Relaxed structures from a DFT study of these cases:
- trichloro(cyclopentadienyl)hafnium adsorbed on a full inhibitor layer of (dimethylamino)trimethylsilane (bound by SiMe3(NMe2) + H* → SiC3H9* + C2H7N; 2.5 per nm²) on amorphous HfO2 with 6.7 OH per nm²
- the reaction O-[C3H9Si]* + HfCpCl3 → O-Hf(C5H5)Cl2* + [C3H9Si]Cl (HfCpCl3 = trichloro(cyclopentadienyl)hafnium) at a full inhibitor layer of (dimethylamino)trimethylsilane (bound by SiMe3(NMe2) + H* → SiC3H9* + C2H7N; 2.5 per nm²) on amorphous HfO2 with 6.7 OH per nm²
- the reaction O-H* + HfCpCl3 → O-Hf(C5H5)Cl2* + HCl (HfCpCl3 = trichloro(cyclopentadienyl)hafnium) at a full inhibitor layer of (dimethylamino)trimethylsilane (bound by SiMe3(NMe2) + H* → SiC3H9* + C2H7N; 2.5 per nm²) on amorphous HfO2 with 6.7 OH per nm²
- the reaction O-H* + HfCpCl3 → O-HfCl3* + CpH (HfCpCl3 = trichloro(cyclopentadienyl)hafnium) at a full inhibitor layer of (dimethylamino)trimethylsilane (bound by SiMe3(NMe2) + H* → SiC3H9* + C2H7N; 2.5 per nm²) on amorphous HfO2 with 6.7 OH per nm²
- trichloro(cyclopentadienyl)hafnium adsorbed on a full inhibitor layer of (dimethylamino)trimethylsilane (bound by SiMe3(NMe2) + H* → SiC3H9* + C2H7N; 2.5 per nm²), less one molecule per cell, on amorphous HfO2 with 6.7 OH per nm²
- the reaction O-H* + HfCpCl3 → O-HfCl3* + CpH (HfCpCl3 = trichloro(cyclopentadienyl)hafnium) at a full inhibitor layer of (dimethylamino)trimethylsilane (bound by SiMe3(NMe2) + H* → SiC3H9* + C2H7N; 2.5 per nm²), less one molecule per cell, on amorphous HfO2 with 6.7 OH per nm²
- the reaction O-H* + HfCpCl3 → O-Hf(C5H5)Cl2* + HCl (HfCpCl3 = trichloro(cyclopentadienyl)hafnium) at a full inhibitor layer of (dimethylamino)trimethylsilane (bound by SiMe3(NMe2) + H* → SiC3H9* + C2H7N; 2.5 per nm²), less one molecule per cell, on amorphous HfO2 with 6.7 OH per nm²
- the reaction O-[C3H9Si]* + HfCpCl3 → O-Hf(C5H5)Cl2* + [C3H9Si]Cl (HfCpCl3 = trichloro(cyclopentadienyl)hafnium) at a full inhibitor layer of (dimethylamino)trimethylsilane (bound by SiMe3(NMe2) + H* → SiC3H9* + C2H7N; 2.5 per nm²), less one molecule per cell, on amorphous HfO2 with 6.7 OH per nm²

They can include metastable forms and reference structures, such as a clean host or a free molecule. Learned potentials proposed many of the starting structures, and made any amorphous part.

A slab (C14Cl3H43Hf29O63Si3), relaxed in r2SCAN+rVV10 with the first 49 atoms held:
155
Lattice="11.0452 0 0 -0.3012 10.8186 0 0 0 32.5" pbc="T T F"
H 3.936 6.808 6
O 4.147 7.473 6.655
H 0.503 1.544 7.021
H 2.618 3.776 7.005
O 1.034 0.885 7.479
O 1.971 3.436 7.627
H 6.892 8.544 7.691
O 1.544 9.102 7.869
O 9.528 8.735 8.066
Hf 3.057 7.979 8.209
H 4.377 10.627 8.22
O 2.018 6.307 8.3
O 4.565 9.685 8.312
O 6.901 8.257 8.61
Hf -0.088 9.996 8.559
O 10.165 4.413 8.75
Hf 2.333 1.742 8.914
O 4.261 1.958 8.916
Hf 1.026 4.792 8.981
H 6.879 6.044 8.958
O 9.872 0.572 9.287
O 6.962 5.309 9.578
O 7.571 2.533 9.751
Hf 8.725 8.243 9.782
O 1.72 0.124 9.932
Hf 5.617 9.168 10.042
O 1.548 3.061 10.13
Hf 8.717 4.309 10.109
O 3.958 7.954 10.117
Hf 5.618 2.347 10.356
O 9.403 6.454 10.389
O 10.53 9.066 10.431
O 5.564 0.263 10.567
Hf 8.797 1.012 10.78
O 7.66 9.826 10.836
O 0.983 5.385 10.872
O 5.046 4.194 10.951
O 6.887 7.56 10.973
O 9.74 2.813 11.216
Hf 6.206 5.764 11.69
O 1.466 8.172 11.661
Hf 0.733 10.249 11.7
Hf -0.152 6.857 11.828
Hf 0.517 3.438 11.92
O 7.726 4.499 11.956
O 4.279 2.079 12.061
O 6.846 1.814 12.203
Hf 3.387 7.977 12.179
O 5.192 9.052 12.168
O 9.965 0.185 12.262
O 0.996 1.494 12.349
O 4.174 6.124 12.345
Hf 5.176 0.304 12.644
O 10.282 5.044 12.593
O 2.786 10.195 12.568
Hf 4.038 3.953 12.811
O 9.402 8.105 12.805
Hf 7.375 8.684 12.758
O 2.067 4.022 13.151
O 6.745 6.885 13.475
O 6.714 10.459 13.49
Hf 7.478 3.151 13.582
O 5.803 4.321 13.603
O 0.439 9.913 13.73
O 0.388 6.875 13.914
Hf 10.778 1.069 13.992
O -0.063 3.16 14.2
O 2.997 8.102 14.242
O 8.848 1.751 14.319
O 4.5 0.009 14.555
Hf 10.237 5.155 14.579
O 3.85 2.783 14.803
O 8.29 4.702 14.843
Hf 10.14 8.613 14.753
Hf 2.248 10.081 14.757
O 6.468 1.876 14.916
O 7.918 8.752 14.883
H 5.732 4.918 14.952
O 1.551 1.234 15.069
Hf 1.867 3.344 15.1
Hf 7.884 0.16 15.163
O 3.208 5.229 15.156
Hf 7.467 6.667 15.395
Hf 1.896 6.823 15.372
O 9.602 10.532 15.387
O 9.501 6.841 15.617
O 0.754 5.032 15.82
Hf 4.826 1.463 15.917
O 5.833 5.364 15.871
O 0.984 8.643 15.86
O 3.087 10.806 16.683
O 6.657 0.252 16.85
Hf 4.17 4.889 16.932
O 2.572 3.449 17.149
H 10.557 2.748 17.191
O 2.911 6.63 17.217
O 6.927 7.38 17.163
H 2.785 0.034 17.431
H 0.349 1.199 17.388
O 5.144 2.992 17.38
H 6.047 3.114 17.692
H 6.331 6.884 17.736
C 0.111 2.144 17.883
H 2.902 7.175 18.008
H 8.332 8.881 18.068
H 9.184 10.447 18.069
Si 6.735 10.742 18.439
Si 1.629 3.06 18.467
C 8.378 9.869 18.53
H 5.171 8.858 18.61
H 10.523 1.921 18.747
H 0.546 5.276 18.656
O 4.875 5.522 18.698
H 7.875 2.243 18.824
Cl 1.132 9.203 19.158
C 5.338 9.771 19.186
H 4.414 10.354 19.176
H 2.697 0.974 19.34
C 1.117 4.63 19.328
C 7.217 1.547 19.358
H 6.252 2.029 19.52
C 2.679 2.031 19.614
H 3.71 2.39 19.591
H 8.643 9.75 19.586
H 1.996 5.185 19.669
H 7.004 7.545 19.856
H 7.668 5.917 19.973
H 0.502 4.391 20.2
H 5.543 9.5 20.225
H 7.669 1.378 20.34
Si 5.215 5.844 20.264
H 3.687 7.841 20.34
C 6.92 6.597 20.391
H 2.322 2.088 20.644
H 9.386 7.718 20.614
H 5.952 3.578 21.012
H 0.721 6.578 21.001
C 3.932 7.002 20.993
H 3.012 6.456 21.214
H 4.227 3.806 21.315
C 5.199 4.304 21.322
Cl 10.714 0.812 21.405
H 7.176 6.768 21.441
Hf 0.651 9.665 21.408
C 10.015 7.856 21.48
C 0.233 7.25 21.689
H 4.291 7.425 21.936
H 5.418 4.578 22.358
Cl 2.677 10.326 22.368
C 9.743 8.691 22.589
H 8.869 9.31 22.718
C 0.746 7.715 22.921
H 1.706 7.465 23.345
C -0.2 8.615 23.475
H -0.087 9.164 24.398

A slab (C14Cl3H43Hf29O63Si3), relaxed in r2SCAN+rVV10 with the first 49 atoms held:
155
Lattice="11.0452 0 0 -0.3012 10.8186 0 0 0 32.5" pbc="T T F"
H 3.936 6.808 6
O 4.147 7.473 6.655
H 0.503 1.544 7.021
H 2.618 3.776 7.005
O 1.034 0.885 7.479
O 1.971 3.436 7.627
H 6.892 8.544 7.691
O 1.544 9.102 7.869
O 9.528 8.735 8.066
Hf 3.057 7.979 8.209
H 4.377 10.627 8.22
O 2.018 6.307 8.3
O 4.565 9.685 8.312
O 6.901 8.257 8.61
Hf -0.088 9.996 8.559
O 10.165 4.413 8.75
Hf 2.333 1.742 8.914
O 4.261 1.958 8.916
Hf 1.026 4.792 8.981
H 6.879 6.044 8.958
O 9.872 0.572 9.287
O 6.962 5.309 9.578
O 7.571 2.533 9.751
Hf 8.725 8.243 9.782
O 1.72 0.124 9.932
Hf 5.617 9.168 10.042
O 1.548 3.061 10.13
Hf 8.717 4.309 10.109
O 3.958 7.954 10.117
Hf 5.618 2.347 10.356
O 9.403 6.454 10.389
O 10.53 9.066 10.431
O 5.564 0.263 10.567
Hf 8.797 1.012 10.78
O 7.66 9.826 10.836
O 0.983 5.385 10.872
O 5.046 4.194 10.951
O 6.887 7.56 10.973
O 9.74 2.813 11.216
Hf 6.206 5.764 11.69
O 1.466 8.172 11.661
Hf 0.733 10.249 11.7
Hf -0.152 6.857 11.828
Hf 0.517 3.438 11.92
O 7.726 4.499 11.956
O 4.279 2.079 12.061
O 6.846 1.814 12.203
Hf 3.387 7.977 12.179
O 5.192 9.052 12.168
O 9.961 0.182 12.265
O 4.174 6.123 12.346
O 0.995 1.493 12.35
Hf 5.176 0.304 12.642
O 10.287 5.045 12.597
O 2.785 10.193 12.567
Hf 4.038 3.956 12.81
O 9.403 8.102 12.8
Hf 7.379 8.695 12.753
O 2.069 4.007 13.154
O 6.741 6.891 13.47
O 6.707 10.463 13.496
Hf 7.487 3.146 13.583
O 5.808 4.314 13.591
O 0.438 9.915 13.732
O 0.382 6.881 13.922
Hf 10.778 1.069 13.994
O -0.065 3.162 14.205
O 2.998 8.107 14.244
O 8.85 1.742 14.314
O 4.495 0.027 14.552
Hf 10.237 5.158 14.583
O 3.862 2.8 14.841
O 8.294 4.696 14.833
Hf 10.139 8.611 14.753
Hf 2.25 10.081 14.756
O 6.483 1.888 14.944
H 5.761 4.877 14.927
O 7.933 8.762 14.864
O 1.55 1.241 15.075
Hf 1.866 3.343 15.107
O 3.216 5.239 15.134
Hf 7.89 0.152 15.17
Hf 7.448 6.669 15.375
Hf 1.898 6.826 15.379
O 9.609 10.534 15.399
O 9.483 6.843 15.628
O 0.76 5.039 15.82
Hf 4.838 1.457 15.93
O 5.859 5.316 15.853
O 0.987 8.643 15.861
O 3.086 10.804 16.68
O 6.658 0.225 16.854
Hf 4.183 4.874 16.897
O 6.777 7.479 17.048
O 2.561 3.457 17.16
O 2.919 6.599 17.217
H 0.155 1.435 17.317
H 10.45 3.048 17.326
H 2.79 0.037 17.431
O 5.128 2.973 17.432
H 6.12 7.023 17.589
H 6.044 3.071 17.717
C 0.004 2.342 17.91
H 2.963 7.14 18.01
H 8.307 8.77 17.978
H 9.128 10.347 18.129
H 7.67 4.151 18.161
Si 6.682 10.609 18.435
Si 1.62 3.083 18.482
C 8.32 9.718 18.516
O 5.001 5.651 18.571
H 8.234 5.743 18.614
H 5.025 8.762 18.597
H 10.463 2.063 18.791
H 0.785 5.384 18.84
H 8.003 1.978 19.016
C 7.741 4.845 19.003
H 4.318 10.329 19.005
Cl 1.058 8.904 19.119
C 5.207 9.703 19.117
H 2.26 0.821 19.314
H 3.634 1.929 19.339
C 7.224 1.343 19.447
C 2.562 1.85 19.528
C 1.302 4.642 19.454
H 6.313 1.933 19.553
H 8.56 9.52 19.566
H 8.4 4.39 19.748
H 2.238 5.084 19.81
Si 6.095 5.367 19.756
H 6.94 7.671 20.117
H 5.327 9.5 20.183
H 0.68 4.41 20.324
H 9.917 6.953 20.396
H 7.555 1.077 20.455
H 4.943 3.257 20.466
H 2.394 2.011 20.595
C 6.463 6.911 20.74
C 5.386 4.122 20.96
H 5.56 7.343 21.177
Cl 10.71 0.573 21.367
C 10.242 7.336 21.353
Hf 0.584 9.389 21.358
H 4.594 4.601 21.544
H 1.174 6.35 21.63
H 7.145 6.66 21.558
H 6.14 3.759 21.661
H 8.608 8.739 21.912
C 0.415 7.018 22.007
C 9.555 8.279 22.149
Cl 2.666 9.963 22.254
C 0.469 7.754 23.214
C 10.344 8.543 23.297
H 1.281 7.747 23.924
H 10.102 9.245 24.081

A slab (C14Cl3H43Hf29O63Si3), relaxed in r2SCAN+rVV10 with the first 49 atoms held:
155
Lattice="11.0452 0 0 -0.3012 10.8186 0 0 0 32.5" pbc="T T F"
H 3.936 6.808 6
O 4.147 7.473 6.655
H 0.503 1.544 7.021
H 2.618 3.776 7.005
O 1.034 0.885 7.479
O 1.971 3.436 7.627
H 6.892 8.544 7.691
O 1.544 9.102 7.869
O 9.528 8.735 8.066
Hf 3.057 7.979 8.209
H 4.377 10.627 8.22
O 2.018 6.307 8.3
O 4.565 9.685 8.312
O 6.901 8.257 8.61
Hf -0.088 9.996 8.559
O 10.165 4.413 8.75
Hf 2.333 1.742 8.914
O 4.261 1.958 8.916
Hf 1.026 4.792 8.981
H 6.879 6.044 8.958
O 9.872 0.572 9.287
O 6.962 5.309 9.578
O 7.571 2.533 9.751
Hf 8.725 8.243 9.782
O 1.72 0.124 9.932
Hf 5.617 9.168 10.042
O 1.548 3.061 10.13
Hf 8.717 4.309 10.109
O 3.958 7.954 10.117
Hf 5.618 2.347 10.356
O 9.403 6.454 10.389
O 10.53 9.066 10.431
O 5.564 0.263 10.567
Hf 8.797 1.012 10.78
O 7.66 9.826 10.836
O 0.983 5.385 10.872
O 5.046 4.194 10.951
O 6.887 7.56 10.973
O 9.74 2.813 11.216
Hf 6.206 5.764 11.69
O 1.466 8.172 11.661
Hf 0.733 10.249 11.7
Hf -0.152 6.857 11.828
Hf 0.517 3.438 11.92
O 7.726 4.499 11.956
O 4.279 2.079 12.061
O 6.846 1.814 12.203
Hf 3.387 7.977 12.179
O 5.192 9.052 12.168
O 9.963 0.185 12.263
O 0.996 1.494 12.349
O 4.175 6.123 12.348
Hf 5.18 0.306 12.644
O 10.281 5.043 12.591
O 2.784 10.194 12.568
Hf 4.038 3.954 12.81
O 9.4 8.106 12.806
Hf 7.376 8.68 12.759
O 2.067 4.019 13.152
O 6.743 6.881 13.474
O 6.719 10.458 13.489
Hf 7.477 3.152 13.583
O 5.802 4.317 13.605
O 0.436 9.912 13.73
O 0.388 6.873 13.912
Hf 10.777 1.069 13.992
O -0.064 3.16 14.199
O 2.997 8.102 14.242
O 8.848 1.751 14.322
O 4.5 0.007 14.553
Hf 10.237 5.155 14.576
O 3.85 2.784 14.818
O 8.29 4.704 14.842
Hf 10.139 8.613 14.754
Hf 2.249 10.079 14.753
O 6.468 1.873 14.914
O 7.913 8.747 14.888
H 5.727 4.917 14.957
O 1.549 1.234 15.069
Hf 1.866 3.342 15.101
Hf 7.882 0.16 15.163
O 3.208 5.229 15.154
Hf 7.468 6.662 15.396
Hf 1.896 6.821 15.371
O 9.599 10.529 15.386
O 9.502 6.84 15.617
O 0.753 5.034 15.817
Hf 4.829 1.457 15.919
O 5.829 5.362 15.875
O 0.981 8.639 15.858
O 3.084 10.802 16.679
O 6.645 0.247 16.848
Hf 4.165 4.879 16.933
H 10.534 2.768 17.179
O 2.551 3.459 17.152
O 2.914 6.627 17.216
O 6.944 7.359 17.178
H 2.775 0.033 17.422
H 0.325 1.219 17.386
O 5.123 2.975 17.393
H 6.344 6.858 17.741
H 5.997 3.082 17.779
C 0.083 2.165 17.878
H 2.897 7.166 18.012
H 8.342 8.891 18.028
H 9.163 10.476 18.083
Si 6.706 10.709 18.435
Si 1.6 3.081 18.467
H 5.165 8.797 18.549
C 8.365 9.867 18.519
H 0.538 5.309 18.638
H 10.489 1.945 18.738
O 4.862 5.496 18.707
H 7.79 2.22 18.895
Cl 1.097 9.246 19.118
C 5.32 9.697 19.15
H 4.388 10.269 19.153
H 2.722 1.011 19.315
C 1.092 4.659 19.32
C 7.14 1.494 19.396
H 6.159 1.947 19.557
C 2.644 2.056 19.623
H 8.622 9.719 19.573
H 3.657 2.461 19.653
H 1.972 5.205 19.671
H 7.032 7.49 19.83
H 7.657 5.851 19.992
H 0.461 4.431 20.184
H 5.526 9.4 20.181
Si 5.205 5.828 20.27
H 9.575 7.523 20.275
H 3.614 7.784 20.307
H 7.579 1.308 20.381
C 6.922 6.558 20.388
H 2.243 2.064 20.639
H 5.917 3.556 21.034
C 3.93 6.999 20.996
H 0.865 6.576 21.152
C 10.024 7.743 21.232
C 5.18 4.299 21.345
H 3.047 6.439 21.311
Cl 10.636 0.834 21.387
H 4.199 3.819 21.363
H 7.177 6.748 21.435
Hf 0.534 9.663 21.355
C 0.218 7.242 21.701
H 4.325 7.499 21.886
H 8.586 9.173 22.148
C 9.506 8.612 22.217
H 5.42 4.585 22.374
Cl 2.543 10.26 22.388
C 0.465 7.8 22.976
C 10.428 8.658 23.293
H 1.343 7.634 23.582
H 10.334 9.26 24.184

A slab (C9H38Hf28O63Si3), relaxed in r2SCAN+rVV10 with the first 49 atoms held:
141
Lattice="11.0452 0 0 -0.3012 10.8186 0 0 0 30" pbc="T T F"
H 3.936 6.808 6
O 4.147 7.473 6.655
H 0.503 1.544 7.021
H 2.618 3.776 7.005
O 1.034 0.885 7.479
O 1.971 3.436 7.627
H 6.892 8.544 7.691
O 1.544 9.102 7.87
O 9.528 8.735 8.066
Hf 3.057 7.979 8.209
H 4.377 10.627 8.22
O 2.018 6.307 8.3
O 4.565 9.685 8.312
O 6.901 8.257 8.61
Hf -0.088 9.996 8.559
O 10.165 4.413 8.75
Hf 2.333 1.742 8.914
O 4.261 1.958 8.916
Hf 1.026 4.792 8.981
H 6.879 6.044 8.958
O 9.872 0.572 9.287
O 6.962 5.309 9.578
O 7.571 2.533 9.751
Hf 8.725 8.243 9.782
O 1.72 0.124 9.932
Hf 5.617 9.168 10.042
O 1.548 3.061 10.13
Hf 8.717 4.309 10.109
O 3.958 7.954 10.117
Hf 5.618 2.347 10.356
O 9.403 6.454 10.389
O 10.53 9.066 10.431
O 5.564 0.263 10.567
Hf 8.797 1.012 10.78
O 7.66 9.826 10.836
O 0.983 5.385 10.872
O 5.046 4.194 10.951
O 6.887 7.56 10.973
O 9.74 2.813 11.216
Hf 6.206 5.764 11.69
O 1.466 8.172 11.661
Hf 0.733 10.249 11.7
Hf -0.152 6.857 11.828
Hf 0.517 3.438 11.92
O 7.726 4.499 11.956
O 4.279 2.079 12.061
O 6.846 1.814 12.203
Hf 3.387 7.977 12.179
O 5.192 9.052 12.168
O 9.96 0.181 12.265
O 0.992 1.491 12.349
O 4.172 6.121 12.345
Hf 5.175 0.305 12.643
O 10.288 5.044 12.597
O 2.785 10.195 12.567
Hf 4.037 3.958 12.81
O 9.404 8.103 12.799
Hf 7.379 8.695 12.753
O 2.068 4.002 13.154
O 6.738 6.892 13.468
O 6.707 10.463 13.494
Hf 7.49 3.144 13.582
O 5.809 4.31 13.587
O 0.439 9.914 13.733
O 0.384 6.883 13.921
Hf 10.777 1.069 13.994
O -0.067 3.161 14.205
O 2.995 8.108 14.244
O 8.849 1.738 14.312
O 4.497 0.022 14.555
Hf 10.236 5.16 14.582
O 8.295 4.695 14.828
Hf 10.137 8.611 14.753
Hf 2.249 10.082 14.758
O 6.483 1.886 14.939
O 3.864 2.803 14.855
H 5.764 4.862 14.927
O 7.934 8.763 14.86
O 1.544 1.241 15.081
Hf 1.861 3.343 15.111
O 3.215 5.235 15.131
Hf 7.889 0.148 15.17
Hf 7.443 6.662 15.373
Hf 1.899 6.827 15.382
O 9.611 10.533 15.399
O 9.48 6.842 15.624
O 0.761 5.043 15.816
Hf 4.845 1.454 15.932
O 5.861 5.299 15.853
O 0.987 8.645 15.87
O 3.374 0.001 16.682
O 6.65 0.215 16.848
Hf 4.18 4.86 16.893
O 6.755 7.482 17.028
O 2.539 3.455 17.168
O 2.923 6.593 17.215
H -0.009 1.637 17.26
H 2.737 0.153 17.385
H 10.374 3.285 17.407
O 5.104 2.956 17.451
H 6.119 7.007 17.58
H 6.003 3.043 17.787
C 10.954 2.511 17.915
H 8.327 8.775 17.942
H 3.035 7.13 18.002
H 7.635 4.126 18.094
H 9.118 10.364 18.101
Si 6.675 10.576 18.426
Si 1.582 3.115 18.489
O 5.011 5.669 18.545
C 8.327 9.715 18.494
H 8.239 5.694 18.583
H 5.076 8.683 18.591
H 10.379 2.198 18.794
H 0.912 5.444 18.926
H 4.308 10.237 18.93
H 7.925 1.975 19.014
C 7.726 4.799 18.951
C 5.211 9.642 19.09
H 1.996 0.763 19.238
H 3.475 1.735 19.333
C 7.181 1.305 19.453
C 2.394 1.751 19.488
C 1.407 4.663 19.508
H 8.583 9.499 19.536
H 6.253 1.861 19.586
H 8.384 4.318 19.68
Si 6.101 5.344 19.728
H 2.38 5.044 19.832
H 6.955 7.637 20.113
H 5.311 9.47 20.164
H 4.858 3.27 20.354
H 0.811 4.472 20.405
H 7.54 1.039 20.452
H 2.219 1.894 20.558
C 6.5 6.863 20.732
C 5.35 4.083 20.889
H 5.612 7.281 21.21
H 4.589 4.572 21.506
H 7.212 6.604 21.522
H 6.089 3.645 21.564

A slab (C14Cl3H43Hf29O63Si3), relaxed in r2SCAN+rVV10 with the first 49 atoms held:
155
Lattice="11.0452 0 0 -0.3012 10.8186 0 0 0 32.5" pbc="T T F"
H 3.936 6.808 6
O 4.147 7.473 6.655
H 0.503 1.544 7.021
H 2.618 3.776 7.005
O 1.034 0.885 7.479
O 1.971 3.436 7.627
H 6.892 8.544 7.691
O 1.544 9.102 7.869
O 9.528 8.735 8.066
Hf 3.057 7.979 8.209
H 4.377 10.627 8.22
O 2.018 6.307 8.3
O 4.565 9.685 8.312
O 6.901 8.257 8.61
Hf -0.088 9.996 8.559
O 10.165 4.413 8.75
Hf 2.333 1.742 8.914
O 4.261 1.958 8.916
Hf 1.026 4.792 8.981
H 6.879 6.044 8.958
O 9.872 0.572 9.287
O 6.962 5.309 9.578
O 7.571 2.533 9.751
Hf 8.725 8.243 9.782
O 1.72 0.124 9.932
Hf 5.617 9.168 10.042
O 1.548 3.061 10.13
Hf 8.717 4.309 10.109
O 3.958 7.954 10.117
Hf 5.618 2.347 10.356
O 9.403 6.454 10.389
O 10.53 9.066 10.431
O 5.564 0.263 10.567
Hf 8.797 1.012 10.78
O 7.66 9.826 10.836
O 0.983 5.385 10.872
O 5.046 4.194 10.951
O 6.887 7.56 10.973
O 9.74 2.813 11.216
Hf 6.206 5.764 11.69
O 1.466 8.172 11.661
Hf 0.733 10.249 11.7
Hf -0.152 6.857 11.828
Hf 0.517 3.438 11.92
O 7.726 4.499 11.956
O 4.279 2.079 12.061
O 6.846 1.814 12.203
Hf 3.387 7.977 12.179
O 5.192 9.052 12.168
O 9.956 0.17 12.263
O 0.983 1.488 12.325
O 4.174 6.126 12.347
Hf 5.178 0.308 12.643
O 10.286 5.05 12.601
O 2.787 10.191 12.58
Hf 7.377 8.698 12.747
Hf 4.042 3.956 12.806
O 9.41 8.097 12.787
O 2.072 4.015 13.15
O 6.745 6.893 13.471
O 6.7 10.467 13.487
Hf 7.471 3.156 13.592
O 5.8 4.337 13.608
O 0.445 9.904 13.729
O 0.398 6.88 13.941
Hf 10.767 1.061 13.975
O -0.072 3.152 14.187
O 8.846 1.748 14.308
O 2.987 8.093 14.271
O 4.505 0.041 14.558
Hf 10.231 5.155 14.584
Hf 10.132 8.612 14.73
O 3.86 2.817 14.814
O 7.939 8.771 14.823
Hf 2.257 10.099 14.755
O 6.48 1.897 14.94
O 8.286 4.689 14.86
O 1.571 1.24 14.989
H 5.686 4.955 14.993
Hf 1.85 3.315 15.086
Hf 7.88 0.162 15.159
O 3.212 5.24 15.161
Hf 7.449 6.675 15.378
Hf 1.877 6.83 15.44
O 9.604 10.532 15.373
O 9.489 6.846 15.611
O 0.754 5.017 15.806
Hf 4.819 1.5 15.935
O 5.776 5.407 15.903
O 0.995 8.658 15.886
O 3.279 0.224 16.698
O 6.691 0.242 16.874
Hf 4.068 4.865 16.906
H 10.814 1.437 17.14
O 2.523 3.352 17.145
O 6.992 7.498 17.079
H 6.203 7.989 17.335
H 1.136 0.368 17.444
O 5.16 3.056 17.413
O 2.718 6.416 17.408
H 3.249 10.4 17.372
H 8.63 2.377 17.515
H 6.106 3.209 17.54
H 7.62 4.689 17.696
C 0.565 1.197 17.847
Cl 4.424 8.838 17.901
H 9.25 10.028 17.859
H 10.545 3.973 18.079
H 10.193 7.859 18.084
H 1.462 8.952 18.14
H 0.183 6.48 18.232
Si 7.412 0.335 18.388
Si 1.567 2.675 18.372
H 8.176 6.181 18.433
H 8.042 8.849 18.398
C 8.232 2.007 18.466
C 8.429 9.856 18.561
C 7.762 5.199 18.65
C -0.093 7.406 18.741
H 0.068 0.863 18.765
H 7.525 2.742 18.844
O 4.85 5.784 18.776
C 0.249 3.888 18.869
C 0.998 8.414 18.959
H 0.635 4.871 19.095
H 9.061 1.997 19.177
H 8.495 4.625 19.22
Hf 3.3 7.096 19.225
H 3.178 1.209 19.508
H 5.305 0.867 19.566
H 8.851 9.913 19.57
Si 6.243 5.442 19.708
C 6.202 0.286 19.791
C 2.682 2.15 19.761
H 10.794 3.524 19.772
H 3.442 2.891 20.001
H 5.626 3.055 20.137
C 10.377 7.222 20.097
H 5.58 10.105 20.068
C 0.898 8.857 20.25
H 9.628 6.481 20.329
H 6.77 7.796 20.357
H 6.672 0.748 20.665
H 2.094 1.984 20.667
C 5.864 3.936 20.731
Cl 2.368 5.514 20.746
H 1.457 9.677 20.676
C 6.664 6.834 20.863
C -0.095 8.087 20.962
Cl 3.854 8.49 21.132
H 7.637 6.583 21.299
H 6.731 3.694 21.353
H 5.021 4.131 21.397
H 5.956 6.951 21.681
H 10.729 8.189 22.015
